Relaxed structures: Cmce BaSiN2(010) on P63mc GaN(11-20)

2 cells of BaSiN2(010) on 3 of GaN(11-20), with [100] along [1-100]; the film is strained by +2.6% and −1.6% in the plane and −0.6% along its normal. The learned potential PET-MAD placed the film on the substrate, for up to three pairs of terminations. DFT then relaxed up to 6 Å on each side of the interface, with the rest of the substrate held and the rest of the film rigid, and the same atoms of each slab alone.

The interface (32 Ba, 72 Ga, 136 N and 32 Si atoms), relaxed in r2SCAN+rVV10:
272
Lattice="0 5.512 0 -15.5482 0 0 0 0 56" pbc="T T F"
N -12.298 0.934 7.516
N -7.115 0.934 7.516
N -1.933 0.934 7.516
N -14.89 4.575 7.516
N -9.708 4.575 7.516
N -4.525 4.575 7.516
Ga -10.491 0.725 7.744
Ga -5.309 0.725 7.744
Ga -0.126 0.725 7.744
Ga -13.083 4.783 7.742
Ga -7.901 4.783 7.742
Ga -2.718 4.783 7.742
N -14.906 1.835 9.103
N -9.723 1.835 9.103
N -4.54 1.835 9.103
Ga -12.957 1.857 9.064
Ga -7.774 1.857 9.064
Ga -2.591 1.857 9.064
N -12.315 3.675 9.103
Ga -10.367 3.653 9.064
N -7.133 3.675 9.103
Ga -5.184 3.653 9.064
N -1.95 3.675 9.103
Ga -0.002 3.653 9.064
N -12.325 0.927 10.692
Ga -10.371 0.911 10.72
N -7.143 0.927 10.692
Ga -5.188 0.911 10.72
N -1.96 0.927 10.692
Ga -0.005 0.911 10.72
N -14.917 4.583 10.692
Ga -12.962 4.6 10.72
N -9.734 4.583 10.692
Ga -7.779 4.6 10.72
N -4.551 4.583 10.692
Ga -2.597 4.6 10.72
N -14.909 1.837 12.287
Ga -12.957 1.837 12.287
N -9.727 1.837 12.287
Ga -7.774 1.837 12.287
N -4.544 1.837 12.287
Ga -2.592 1.837 12.287
N -12.318 3.675 12.287
Ga -10.366 3.675 12.287
N -7.135 3.675 12.287
Ga -5.183 3.675 12.287
N -1.953 3.675 12.287
Ga 0 3.675 12.287
N -12.318 0.919 13.878
Ga -10.366 0.919 13.878
N -7.135 0.919 13.878
Ga -5.183 0.919 13.878
N -1.953 0.919 13.878
Ga 0 0.919 13.878
N -14.909 4.593 13.878
Ga -12.957 4.593 13.878
N -9.727 4.593 13.878
Ga -7.774 4.593 13.878
N -4.544 4.593 13.878
Ga -2.592 4.593 13.878
N -14.909 1.837 15.469
Ga -12.957 1.837 15.469
N -9.727 1.837 15.469
Ga -7.774 1.837 15.469
N -4.544 1.837 15.469
Ga -2.592 1.837 15.469
N -12.318 3.675 15.469
Ga -10.366 3.675 15.469
N -7.135 3.675 15.469
Ga -5.183 3.675 15.469
N -1.953 3.675 15.469
Ga 0 3.675 15.469
N -12.318 0.919 17.06
Ga -10.366 0.919 17.06
N -7.135 0.919 17.06
Ga -5.183 0.919 17.06
N -1.953 0.919 17.06
Ga 0 0.919 17.06
N -14.909 4.593 17.06
Ga -12.957 4.593 17.06
N -9.727 4.593 17.06
Ga -7.774 4.593 17.06
N -4.544 4.593 17.06
Ga -2.592 4.593 17.06
N -14.909 1.837 18.652
Ga -12.957 1.837 18.652
N -9.727 1.837 18.652
Ga -7.774 1.837 18.652
N -4.544 1.837 18.652
Ga -2.592 1.837 18.652
N -12.318 3.675 18.652
Ga -10.366 3.675 18.652
N -7.135 3.675 18.652
Ga -5.183 3.675 18.652
N -1.953 3.675 18.652
Ga 0 3.675 18.652
Ga -10.369 0.926 20.249
N -7.13 0.903 20.226
Ga -5.177 0.904 20.241
N -1.955 0.913 20.249
Ga -0.003 0.93 20.246
N -14.904 4.609 20.227
Ga -12.951 4.608 20.241
N -9.73 4.599 20.249
Ga -7.778 4.582 20.246
Ga -2.594 4.586 20.249
N -12.321 0.936 20.253
N -4.547 4.576 20.253
N -9.736 1.84 21.84
Ga -7.785 1.821 21.786
N -4.546 1.793 21.845
Ga -2.591 1.825 21.843
N -14.921 1.855 21.839
Ga -12.967 1.88 21.825
Ga -5.192 3.632 21.824
N -12.32 3.719 21.845
Ga -10.366 3.687 21.844
N -7.147 3.657 21.838
N -1.961 3.672 21.84
Ga -0.01 3.691 21.787
N -7.116 0.862 23.382
N -14.89 4.65 23.384
Ga -5.166 0.836 23.454
Ga -10.379 0.942 23.485
N -1.959 0.889 23.465
Ga -0.009 0.942 23.478
N -12.324 0.997 23.463
N -4.55 4.516 23.462
N -9.733 4.623 23.466
Ga -7.784 4.571 23.477
Ga -2.604 4.57 23.485
Ga -12.94 4.676 23.455
Ga -7.904 1.959 24.697
Ga -0.131 3.555 24.7
Ga -2.704 1.925 24.933
Ga -13.067 2.121 24.861
Ga -5.293 3.39 24.859
Ga -10.477 3.587 24.935
N -14.895 1.891 25.033
N -9.707 1.883 25.016
N -7.12 3.622 25.032
N -1.934 3.628 25.017
N -4.544 1.698 25.053
N -12.317 3.814 25.053
Ba -5.027 0.107 27.664
Ba -12.803 5.389 27.664
Ba -0.39 2.71 27.833
Ba -8.164 2.784 27.832
N -7.936 0.005 28.449
N -13.09 2.749 28.44
N -5.316 2.747 28.442
N -0.163 5.487 28.448
N -2.711 1.412 28.522
N -10.485 4.084 28.519
N -10.565 1.317 28.637
N -2.793 4.179 28.634
Si -1.841 0.009 29.019
Si -11.414 2.724 29.019
Si -3.64 2.772 29.02
Si -9.615 5.485 29.019
Si -15.238 0.006 30.146
Si -7.464 5.486 30.147
Si -5.785 2.729 30.153
Si -13.559 2.765 30.152
N -1.369 0.041 30.747
N -14.401 1.388 30.709
N -6.633 1.355 30.715
N -4.11 2.707 30.747
N -11.884 2.79 30.746
N -14.409 4.137 30.718
N -6.629 4.104 30.714
N -9.144 5.451 30.748
Ba -11.915 0.013 31.408
Ba -9.119 2.726 31.439
Ba -1.346 2.761 31.44
Ba -4.142 5.486 31.408
Ba -12.983 2.756 33.382
Ba -5.209 2.756 33.382
Ba -8.039 5.493 33.382
Ba -0.265 5.493 33.382
N -10.512 1.371 34.146
N -2.738 1.371 34.146
N -7.974 2.748 34.071
N -0.2 2.748 34.071
N -10.511 4.127 34.142
N -2.737 4.127 34.142
N -13.048 5.5 34.069
N -5.274 5.5 34.069
Si -9.652 2.749 34.679
Si -1.878 2.749 34.679
Si -11.371 5.504 34.677
Si -3.597 5.504 34.677
Si -15.257 2.749 35.777
Si -7.483 2.749 35.777
Si -13.54 5.504 35.777
Si -5.765 5.504 35.777
N -14.399 1.37 36.311
N -6.624 1.37 36.311
N -14.397 4.126 36.312
N -6.623 4.126 36.312
N -9.159 2.748 36.385
N -1.385 2.748 36.385
N -11.862 5.505 36.383
N -4.088 5.505 36.383
Ba -9.098 0.007 37.073
Ba -1.323 0.007 37.073
Ba -11.926 2.739 37.072
Ba -4.152 2.739 37.072
Ba -12.983 0 39.035
Ba -5.209 0 39.035
Ba -8.039 2.737 39.036
Ba -0.265 2.737 39.036
N -13.048 2.744 39.723
N -5.274 2.744 39.723
N -7.974 5.504 39.724
N -0.2 5.504 39.724
N -10.511 1.371 39.796
N -2.737 1.371 39.796
N -10.512 4.127 39.8
N -2.738 4.127 39.8
Si -11.371 2.748 40.331
Si -3.597 2.748 40.331
Si -9.652 5.505 40.333
Si -1.878 5.505 40.333
Si -13.54 2.748 41.43
Si -5.765 2.748 41.43
Si -15.257 5.505 41.43
Si -7.483 5.505 41.43
N -14.397 1.37 41.965
N -6.623 1.37 41.965
N -11.862 2.749 42.037
N -4.088 2.749 42.037
N -14.399 4.126 41.965
N -6.624 4.126 41.965
N -9.159 5.504 42.039
N -1.385 5.504 42.039
Ba -9.098 2.763 42.726
Ba -1.323 2.763 42.726
Ba -11.926 5.495 42.725
Ba -4.152 5.495 42.725
Ba -12.99 2.747 44.686
Ba -5.216 2.747 44.686
Ba -8.018 5.51 44.687
Ba -0.244 5.51 44.687
N -10.497 1.369 45.423
N -2.723 1.369 45.423
N -7.985 2.756 45.376
N -0.211 2.756 45.376
N -10.512 4.124 45.418
N -2.738 4.124 45.418
N -13.023 5.511 45.376
N -5.248 5.511 45.376
Si -9.661 2.752 45.974
Si -1.887 2.752 45.974
Si -11.345 5.507 45.974
Si -3.571 5.507 45.974
Si -15.288 2.756 47.093
Si -7.514 2.756 47.093
Si -13.494 5.51 47.094
Si -5.72 5.51 47.094
N -14.391 1.376 47.562
N -6.617 1.376 47.562
N -14.391 4.132 47.565
N -6.617 4.132 47.565
N -9.194 2.755 47.686
N -1.42 2.755 47.686
N -11.814 5.507 47.685
N -4.04 5.507 47.685
Ba -12.108 2.755 48.367
Ba -4.334 2.755 48.367
Ba -8.892 5.509 48.376
Ba -1.117 5.509 48.376

The strained slab of Cmce BaSiN2(010) alone (32 Ba, 64 N and 32 Si atoms), relaxed in r2SCAN+rVV10:
128
Lattice="0 5.512 0 -15.5482 0 0 0 0 34.56" pbc="T T F"
Ba -8.223 2.754 7.045
Ba -0.449 2.753 7.044
Ba -12.827 5.511 7.044
Ba -5.053 5.511 7.044
N -13.096 2.752 7.649
N -5.322 2.752 7.649
N -7.954 5.505 7.649
N -0.18 5.506 7.649
N -10.522 1.377 7.788
N -2.748 1.377 7.788
N -10.528 4.133 7.786
N -2.754 4.133 7.786
Si -11.417 2.754 8.246
Si -3.643 2.754 8.246
Si -9.633 5.509 8.247
Si -1.859 5.508 8.247
Si -13.565 2.748 9.362
Si -5.791 2.747 9.362
Si -15.26 5.503 9.362
Si -7.486 5.502 9.362
N -14.405 1.365 9.904
N -6.629 1.362 9.904
N -14.419 4.121 9.908
N -6.648 4.118 9.908
N -11.894 2.752 9.966
N -4.12 2.752 9.966
N -9.157 5.506 9.966
N -1.383 5.506 9.966
Ba -9.121 2.742 10.666
Ba -1.346 2.743 10.666
Ba -11.931 5.505 10.666
Ba -4.157 5.505 10.666
Ba -13 2.752 12.61
Ba -5.225 2.752 12.61
Ba -8.055 5.489 12.61
Ba -0.281 5.489 12.61
N -7.991 2.744 13.299
N -0.217 2.744 13.299
N -13.064 5.495 13.297
N -5.29 5.495 13.297
N -10.529 1.367 13.374
N -2.754 1.367 13.374
N -10.527 4.122 13.37
N -2.753 4.122 13.37
Si -9.669 2.745 13.907
Si -1.895 2.745 13.907
Si -11.387 5.5 13.905
Si -3.613 5.5 13.905
Si -15.274 2.745 15.005
Si -7.499 2.745 15.005
Si -13.556 5.5 15.005
Si -5.782 5.5 15.005
N -14.415 1.366 15.539
N -6.641 1.366 15.539
N -14.414 4.122 15.54
N -6.64 4.122 15.54
N -9.176 2.744 15.613
N -1.402 2.744 15.613
N -11.879 5.501 15.611
N -4.104 5.501 15.611
Ba -9.114 0.003 16.301
Ba -1.34 0.003 16.301
Ba -11.943 2.735 16.299
Ba -4.169 2.735 16.299
Ba -8.055 2.733 18.264
Ba -0.281 2.733 18.264
Ba -13 5.508 18.263
Ba -5.225 5.508 18.263
N -10.527 1.367 19.024
N -2.753 1.367 19.024
N -13.064 2.74 18.951
N -5.29 2.74 18.951
N -10.529 4.123 19.028
N -2.754 4.123 19.028
N -7.991 5.5 18.953
N -0.217 5.5 18.953
Si -11.387 2.744 19.559
Si -3.613 2.744 19.559
Si -9.669 5.501 19.561
Si -1.895 5.501 19.561
Si -13.556 2.744 20.658
Si -5.782 2.744 20.658
Si -15.274 5.501 20.658
Si -7.499 5.501 20.658
N -14.414 1.366 21.193
N -6.64 1.366 21.193
N -14.415 4.122 21.193
N -6.641 4.122 21.193
N -11.879 2.745 21.265
N -4.104 2.745 21.265
N -9.176 5.5 21.267
N -1.402 5.5 21.267
Ba -9.114 2.759 21.954
Ba -1.34 2.759 21.954
Ba -11.943 5.491 21.953
Ba -4.169 5.491 21.953
Ba -13.007 2.743 23.914
Ba -5.233 2.743 23.914
Ba -8.034 5.506 23.915
Ba -0.26 5.506 23.915
N -8.002 2.752 24.604
N -0.228 2.752 24.604
N -10.529 4.12 24.646
N -2.755 4.12 24.646
N -13.039 5.506 24.604
N -5.265 5.506 24.604
N -10.514 1.365 24.651
N -2.74 1.365 24.651
Si -9.678 2.748 25.202
Si -1.904 2.748 25.202
Si -11.362 5.503 25.202
Si -3.588 5.503 25.202
Si -15.305 2.752 26.321
Si -7.53 2.752 26.321
Si -13.51 5.506 26.322
Si -5.736 5.506 26.322
N -14.408 1.372 26.79
N -6.633 1.372 26.79
N -14.408 4.128 26.793
N -6.634 4.128 26.793
N -9.211 2.75 26.914
N -1.437 2.75 26.914
N -11.83 5.503 26.913
N -4.056 5.503 26.913
Ba -12.125 2.751 27.595
Ba -4.351 2.751 27.595
Ba -8.908 5.505 27.604
Ba -1.134 5.505 27.604
